Relaxed structures: P-3m1 Nd2O3(01-11) on I41/amd ZrSiO4(100)

3 cells of Nd2O3(01-11) on 2 of ZrSiO4(100), with [1-101] along [01-1]; the film is strained by +4.0% and −3.5% in the plane and −0.9% along its normal. The learned potential PET-MAD placed the film on the substrate, for up to three pairs of terminations. DFT then relaxed up to 6 Å on each side of the interface, with the rest of the substrate held and the rest of the film rigid, and the same atoms of each slab alone.

The interface (42 Nd, 159 O, 24 Si and 24 Zr atoms), relaxed in r2SCAN+rVV10:
249
Lattice="5.9897 6.6055 0 -5.9897 6.6055 0 0 0 53.76" pbc="T T F"
O -1.24 3.301 7.152
O -0.259 6.604 7.151
O 5.731 6.604 7.151
O -1.24 9.906 7.152
O 1.107 2.111 8.195
Si -0.032 3.301 8.21
O 1.106 4.492 8.194
O -2.604 5.413 8.194
O 3.385 5.413 8.194
Si -1.465 6.603 8.21
Si 4.524 6.603 8.21
O -2.603 7.793 8.197
O 3.387 7.793 8.197
O 1.107 8.716 8.195
Si -0.032 9.906 8.21
O 1.106 11.097 8.194
Zr -2.924 3.301 8.372
Zr -4.564 6.603 8.371
Zr 1.425 6.603 8.371
Zr -2.924 9.906 8.372
O -1.009 3.302 9.559
O -0.487 6.604 9.558
O 5.503 6.604 9.558
O -1.009 9.907 9.559
O 2.592 3.302 10.408
O -4.091 6.604 10.409
O 1.899 6.604 10.409
O 2.592 9.908 10.408
O 0.436 2.082 11.629
Zr -1.477 3.303 11.622
Si 1.505 3.302 11.625
O 0.436 4.522 11.63
O -1.933 5.385 11.63
O 4.056 5.385 11.63
Si -3.003 6.604 11.625
Zr -0.019 6.605 11.622
Si 2.987 6.604 11.625
Zr 5.97 6.605 11.622
O -1.935 7.826 11.629
O 4.055 7.825 11.629
O 0.436 8.687 11.629
Zr -1.478 9.908 11.622
Si 1.505 9.907 11.625
O 0.436 11.127 11.63
O 2.571 3.303 12.844
O -4.068 6.606 12.844
O 1.922 6.606 12.844
O 2.57 9.908 12.844
O -1.073 3.303 13.71
O -0.424 6.606 13.71
O 5.565 6.606 13.71
O -1.073 9.908 13.71
O 1.073 2.085 14.928
Zr -2.995 3.303 14.928
Si 0 3.303 14.928
Zr 2.995 3.303 14.928
O 1.073 4.521 14.928
O -2.57 5.387 14.928
O 3.419 5.387 14.928
Zr -4.492 6.606 14.928
Si -1.497 6.606 14.928
Zr 1.497 6.606 14.928
Si 4.492 6.606 14.928
O -2.571 7.824 14.928
O 3.419 7.824 14.928
O 1.073 8.69 14.928
Si 0 9.908 14.928
O 1.073 11.126 14.928
O -1.073 3.303 16.146
O -0.424 6.606 16.146
O 5.565 6.606 16.146
O -1.073 9.908 16.146
O 2.571 3.303 17.013
O -4.068 6.606 17.013
O 1.922 6.606 17.013
O 2.57 9.908 17.013
Zr 0 0 18.231
O 0.424 2.085 18.231
Zr -1.497 3.303 18.231
Si 1.497 3.303 18.231
O 0.424 4.521 18.231
O -1.922 5.387 18.231
O 4.068 5.387 18.231
Si -2.995 6.606 18.231
Zr 0 6.606 18.231
Si 2.995 6.606 18.231
O -1.922 7.824 18.231
O 4.068 7.824 18.231
O 0.424 8.69 18.231
Zr -1.497 9.908 18.231
Si 1.497 9.908 18.231
O 0.424 11.126 18.231
O 2.571 3.303 19.449
O -4.068 6.606 19.449
O 1.922 6.606 19.449
O 2.57 9.908 19.449
O -1.073 3.303 20.316
O -0.424 6.606 20.316
O 5.565 6.606 20.316
O -1.073 9.908 20.316
O 1.056 2.076 21.546
Zr -2.994 3.305 21.542
Zr 2.993 3.3 21.538
O 1.072 4.511 21.54
O -2.576 5.391 21.524
O 3.411 5.381 21.485
Zr -4.492 6.605 21.473
Si -1.484 6.599 21.545
Si 4.46 6.605 21.502
O -2.566 7.818 21.532
O 3.413 7.832 21.499
Si -0.016 9.91 21.549
O 1.061 11.131 21.546
Si -0.015 3.304 21.551
Zr 1.494 6.601 21.573
O 1.062 8.695 21.558
O -1.087 3.304 22.77
O -0.419 6.566 22.77
O 5.484 6.602 22.771
O -1.105 9.942 22.751
O -4.12 6.624 23.521
O 2.551 3.343 23.64
O 2.081 6.573 23.62
O 2.577 9.865 23.641
Zr -5.968 6.618 24.723
Si -3.058 6.637 24.737
O -1.987 7.831 24.743
O 0.377 8.651 24.721
O 0.378 2.084 24.81
Si 1.466 3.295 24.828
O -2.064 5.364 24.84
Si 1.429 9.879 24.78
O 0.403 11.147 24.756
Zr -1.537 3.31 24.932
O 0.398 4.527 24.874
Zr -1.521 9.872 24.905
Zr -0.107 6.601 24.957
Si 2.953 6.614 24.979
O 4.091 7.801 25.115
O 4.096 5.428 25.222
O -4.11 6.678 25.954
O 2.415 3.294 26.143
O 1.758 6.616 26.073
O 2.297 9.818 26.133
O -0.941 9.703 26.795
O -1.135 3.632 26.889
O -0.642 6.542 26.936
Nd -3.172 5.054 27.634
Nd 0.973 4.707 27.703
Nd 0.957 8.321 27.917
Nd -1.321 11.719 27.946
O -5.276 6.139 28.187
O 3.073 6.841 28.282
Nd -2.961 8.556 28.289
Nd -1.348 1.911 28.466
O 0.793 2.581 28.84
O 2.63 9.681 28.838
O 2.971 4.02 28.929
O -0.88 8.601 29.275
O 0.739 5.49 29.802
O -2.914 5.653 29.793
O 4.922 5.47 30.202
Nd -5.015 6.503 30.601
Nd 2.799 6.454 30.684
Nd -1.027 6.641 30.719
O -1.272 1.757 30.799
O -3.192 8.288 30.963
Nd 0.933 3.43 31.092
O 1.114 8.218 31.103
Nd -3.097 3.462 31.187
Nd -1.14 10.052 31.2
O -1.067 4.473 31.823
O 0.948 11.109 31.794
O 2.829 4.451 31.872
O -5.081 7.114 32.903
O -1.088 7.114 32.903
O 2.905 7.114 32.903
Nd -1.087 1.533 33.52
Nd -3.084 8.138 33.52
Nd 0.909 8.138 33.52
O 0.908 3.303 33.801
O -1.088 9.908 33.801
O 2.905 9.908 33.801
Nd -1.087 5.074 34.082
Nd 2.906 5.074 34.082
Nd 0.909 11.679 34.082
O -3.084 6.097 34.7
O 0.909 6.097 34.7
O 4.902 6.097 34.7
O -1.088 2.068 35.783
O -3.084 8.674 35.783
O 0.909 8.674 35.783
Nd 0.909 3.092 36.4
Nd -1.087 9.698 36.4
Nd 2.906 9.698 36.4
O -1.088 4.862 36.681
O 2.905 4.862 36.681
O 0.908 11.468 36.681
Nd -3.084 6.633 36.962
Nd 0.909 6.633 36.962
Nd 4.902 6.633 36.962
O 0.909 1.051 37.58
O -1.088 7.656 37.58
O 2.905 7.656 37.58
O -3.084 3.628 38.663
O 0.909 3.628 38.663
O -1.088 10.234 38.663
Nd -1.087 4.652 39.28
Nd 2.906 4.652 39.28
Nd 0.909 11.257 39.28
O -3.085 6.422 39.561
O 0.908 6.422 39.561
O 4.901 6.422 39.561
Nd 0.909 1.588 39.843
Nd -1.087 8.193 39.843
Nd 2.906 8.193 39.843
O -1.088 2.61 40.46
O -3.084 9.216 40.46
O 0.909 9.216 40.46
O -1.087 5.232 41.589
O 2.907 5.232 41.589
O 0.91 11.838 41.589
Nd -3.083 6.322 42.224
Nd 0.91 6.322 42.224
Nd 4.903 6.322 42.224
O 0.906 1.459 42.592
O -1.09 8.065 42.592
O 2.903 8.065 42.592
Nd -1.089 3.208 42.832
Nd 2.905 3.208 42.832
Nd 0.908 9.814 42.832
O -3.084 4.314 43.472
O 0.909 4.314 43.472
O -1.088 10.919 43.472
O -3.084 6.849 44.51
O 0.909 6.849 44.51
O 4.902 6.849 44.51
Nd 0.906 1.307 45.176
Nd -1.09 7.912 45.176
Nd 2.903 7.912 45.176
O -1.088 3.028 45.355
O -3.085 9.634 45.355
O 0.908 9.634 45.355
Nd -3.089 4.855 45.757
Nd 0.904 4.854 45.757
Nd -1.093 11.46 45.757
O -5.082 5.987 46.355
O -1.089 5.987 46.355
O 2.904 5.987 46.355

The strained slab of P-3m1 Nd2O3(01-11) alone (42 Nd and 63 O atoms), relaxed in r2SCAN+rVV10:
105
Lattice="5.9897 6.6055 0 -5.9897 6.6055 0 0 0 33.6" pbc="T T F"
O -1.052 3.694 7.315
O 2.941 3.694 7.315
O 0.945 10.299 7.315
Nd -3.048 4.749 7.919
Nd 0.945 4.748 7.919
Nd -1.051 11.354 7.919
O -5.05 6.665 8.288
O -1.057 6.665 8.288
O 2.936 6.665 8.288
Nd -1.052 1.753 8.495
Nd -3.049 8.358 8.495
Nd 0.944 8.358 8.495
O 0.944 2.793 9.122
O -1.052 9.399 9.122
O 2.941 9.399 9.122
O -3.05 5.37 10.135
O 0.943 5.37 10.135
O -1.054 11.975 10.135
Nd -5.047 6.429 10.745
Nd -1.054 6.429 10.745
Nd 2.939 6.429 10.745
O -1.052 1.608 10.986
O -3.049 8.214 10.986
O 0.944 8.213 10.986
Nd -3.05 3.377 11.347
Nd 0.943 3.377 11.347
Nd -1.053 9.982 11.347
O -1.054 4.409 11.966
O 2.94 4.409 11.966
O 0.943 11.015 11.966
O -5.046 7.069 13.022
O -1.053 7.069 13.022
O 2.94 7.069 13.022
Nd -1.052 1.488 13.639
Nd -3.049 8.093 13.639
Nd 0.944 8.093 13.639
O 0.943 3.258 13.92
O -1.053 9.863 13.92
O 2.94 9.863 13.92
Nd -1.053 5.029 14.202
Nd 2.94 5.029 14.202
Nd 0.944 11.634 14.202
O -3.049 6.052 14.819
O 0.944 6.052 14.819
O 4.937 6.052 14.819
O -1.053 2.023 15.902
O -3.05 8.629 15.902
O 0.944 8.629 15.902
Nd 0.944 3.047 16.52
Nd -1.053 9.652 16.52
Nd 2.941 9.652 16.52
O -1.053 4.817 16.8
O 2.94 4.817 16.8
O 0.943 11.423 16.8
Nd -3.049 6.588 17.082
Nd 0.944 6.588 17.082
Nd 4.937 6.588 17.082
O -5.046 7.611 17.699
O -1.053 7.611 17.699
O 2.94 7.611 17.699
O -3.05 3.583 18.782
O 0.944 3.583 18.782
O -1.053 10.188 18.782
Nd -1.052 4.607 19.4
Nd 2.941 4.607 19.4
Nd 0.944 11.212 19.4
O -3.05 6.377 19.681
O 0.943 6.377 19.681
O 4.936 6.377 19.681
Nd 0.944 1.542 19.962
Nd -1.053 8.148 19.962
Nd 2.941 8.148 19.962
O -1.053 2.565 20.579
O -3.049 9.171 20.579
O 0.944 9.171 20.579
O -1.052 5.187 21.708
O 2.941 5.187 21.708
O 0.945 11.793 21.708
Nd -3.049 6.276 22.343
Nd 0.944 6.276 22.343
Nd 4.938 6.276 22.343
O 0.941 1.414 22.712
O -1.056 8.02 22.712
O 2.938 8.02 22.712
Nd -1.054 3.163 22.951
Nd -3.05 9.769 22.951
Nd 0.943 9.768 22.951
O -3.049 4.269 23.592
O 0.944 4.269 23.592
O -1.053 10.874 23.592
O -3.05 6.804 24.63
O 0.943 6.804 24.63
O 4.936 6.804 24.63
Nd 0.941 1.262 25.296
Nd -1.055 7.867 25.296
Nd 2.938 7.867 25.296
O -1.054 2.983 25.474
O -3.05 9.589 25.474
O 0.943 9.589 25.474
Nd -3.054 4.809 25.877
Nd 0.939 4.809 25.877
Nd -1.058 11.415 25.877
O -5.048 5.941 26.474
O -1.054 5.941 26.474
O 2.939 5.941 26.474
